Relaxed surfaces of GaSi4AlNi3 (Imm2)

Miller indices refer to the conventional cell with roughly a = 3.9 Å, b = 11.6 Å, c = 5.5 Å. A slab's termination, or an adsorbate's site, needn't be the most stable one. Unless it was free, the lattice is the bulk crystal's, which may come from another functional.

A (101) slab (3 Al, 3 Ga, 9 Ni and 12 Si atoms), relaxed in RPBE with the first 15 atoms held:
27
Lattice="6.773 0 0 -3.3673 5.8767 0 0 0 21.9868" pbc="T T F"
Ga 3.388 5.846 5.705
Si 3.388 1.973 5.895
Si 0.027 3.92 5.895
Ni 1.127 1.945 6.505
Ni 4.442 0.049 6.582
Ni -2.166 3.879 6.582
Si 5.646 1.941 7.348
Al 2.276 3.927 7.3
Si -1.123 5.864 7.348
Si 4.507 3.922 8.933
Si 1.162 5.86 8.933
Ga 1.111 1.916 8.963
Ni 5.543 1.981 9.747
Ni 2.261 3.901 9.736
Ni -1.037 5.794 9.747
Si 3.365 1.915 10.57
Si -0.011 3.872 10.57
Al 3.404 5.874 10.588
Si 5.641 1.922 12.154
Ga 2.237 3.86 12.198
Si -1.137 5.851 12.154
Ni 3.439 1.859 12.924
Ni -0.097 3.908 12.924
Ni 3.388 5.847 13.007
Si 4.494 3.866 13.635
Si 1.119 5.821 13.635
Al 1.119 1.931 13.705

A (101) slab with H added as an adsorbate (3 Al, 3 Ga, 1 H, 9 Ni and 12 Si atoms), relaxed in RPBE with the first 15 atoms held:
28
Lattice="6.773 0 0 -3.3673 5.8767 0 0 0 21.9868" pbc="T T F"
Ga 3.388 5.846 5.705
Si 3.388 1.973 5.895
Si 0.027 3.92 5.895
Ni 1.127 1.945 6.505
Ni 4.442 0.049 6.582
Ni -2.166 3.879 6.582
Si 5.646 1.941 7.348
Al 2.276 3.927 7.3
Si -1.123 5.864 7.348
Si 4.507 3.922 8.933
Si 1.162 5.86 8.933
Ga 1.111 1.916 8.963
Ni 5.543 1.981 9.747
Ni 2.261 3.901 9.736
Ni -1.037 5.794 9.747
Si 3.367 1.928 10.531
Si -0.001 3.88 10.531
Al 3.403 5.873 10.596
Si 5.645 1.924 12.128
Si -1.137 5.854 12.128
Ga 2.258 3.896 12.182
Ni 3.443 1.861 12.906
Ni -0.097 3.912 12.906
Ni 3.394 5.856 13.138
Si 4.518 3.821 13.599
Si 1.069 5.819 13.599
Al 1.145 1.975 13.672
H 0.381 0.658 14.569

A (101) slab with H added as an adsorbate (3 Al, 3 Ga, 1 H, 9 Ni and 12 Si atoms), relaxed in RPBE with the first 15 atoms held:
28
Lattice="6.773 0 0 -3.3673 5.8767 0 0 0 21.9868" pbc="T T F"
Al 1.115 1.924 5.802
Si 4.495 3.863 5.874
Si 1.117 5.82 5.874
Ni 3.386 5.843 6.513
Ni 3.437 1.854 6.579
Ni -0.1 3.904 6.579
Si 5.641 1.914 7.347
Ga 2.235 3.857 7.295
Si -1.144 5.846 7.347
Si 3.362 1.914 8.933
Si -0.011 3.869 8.933
Al 3.398 5.863 8.96
Ni 5.543 1.981 9.74
Ni -1.037 5.794 9.74
Ni 2.261 3.901 9.751
Ga 1.108 1.904 10.524
Si 4.494 3.915 10.507
Si 1.165 5.855 10.494
Si 5.643 1.912 12.174
Al 2.285 3.876 12.191
Si -1.119 5.86 12.167
Ni 4.452 0.003 12.826
Ni -2.151 3.868 12.844
Ni 1.116 1.918 12.969
Si 3.398 1.958 13.584
Si 0.03 3.895 13.564
Ga 3.39 5.812 13.732
H 3.533 1.839 15.081

A (101) slab with CO added as an adsorbate (3 Al, 1 C, 3 Ga, 9 Ni, 1 O and 12 Si atoms), relaxed in RPBE with the first 15 atoms held:
29
Lattice="6.773 0 0 -3.3673 5.8767 0 0 0 21.9868" pbc="T T F"
Ga 3.388 5.846 5.705
Si 3.388 1.973 5.895
Si 0.027 3.92 5.895
Ni 1.127 1.945 6.505
Ni 4.442 0.049 6.582
Ni -2.166 3.879 6.582
Si 5.646 1.941 7.348
Al 2.276 3.927 7.3
Si -1.123 5.864 7.348
Si 4.507 3.922 8.933
Si 1.162 5.86 8.933
Ga 1.111 1.916 8.963
Ni 5.543 1.981 9.747
Ni 2.261 3.901 9.736
Ni -1.037 5.794 9.747
Si 3.361 1.932 10.514
Si 0.006 3.876 10.514
Al 3.405 5.875 10.587
Si 5.654 1.911 12.123
Si -1.153 5.856 12.122
Ga 2.29 3.952 12.169
Ni 3.448 1.869 12.888
Ni -0.093 3.92 12.888
Ni 3.403 5.873 13.308
Al 1.174 2.026 13.568
Si 4.543 3.775 13.59
Si 1.016 5.818 13.59
C 0.146 0.257 15.069
O 0.161 0.285 16.234

A (101) slab with CO added as an adsorbate (3 Al, 1 C, 3 Ga, 9 Ni, 1 O and 12 Si atoms), relaxed in RPBE with the first 15 atoms held:
29
Lattice="6.773 0 0 -3.3673 5.8767 0 0 0 21.9868" pbc="T T F"
Ga 3.388 5.846 5.705
Si 3.388 1.973 5.895
Si 0.027 3.92 5.895
Ni 1.127 1.945 6.505
Ni 4.442 0.049 6.582
Ni -2.166 3.879 6.582
Si 5.646 1.941 7.348
Al 2.276 3.927 7.3
Si -1.123 5.864 7.348
Si 4.507 3.922 8.933
Si 1.162 5.86 8.933
Ga 1.111 1.916 8.963
Ni 5.543 1.981 9.747
Ni 2.261 3.901 9.736
Ni -1.037 5.794 9.747
Si 3.357 1.93 10.504
Si 0.006 3.872 10.504
Al 3.402 5.87 10.546
Si 2.231 0.001 12.155
Si -1.109 1.936 12.154
Ga 2.25 3.883 12.186
Ni 3.464 1.881 12.869
Ni -0.09 3.94 12.869
Ni 3.398 5.865 12.987
Al 1.142 1.971 13.618
Si 4.508 3.887 13.571
Si 1.131 5.844 13.571
C 1.087 1.865 15.641
O 1.026 1.748 16.784
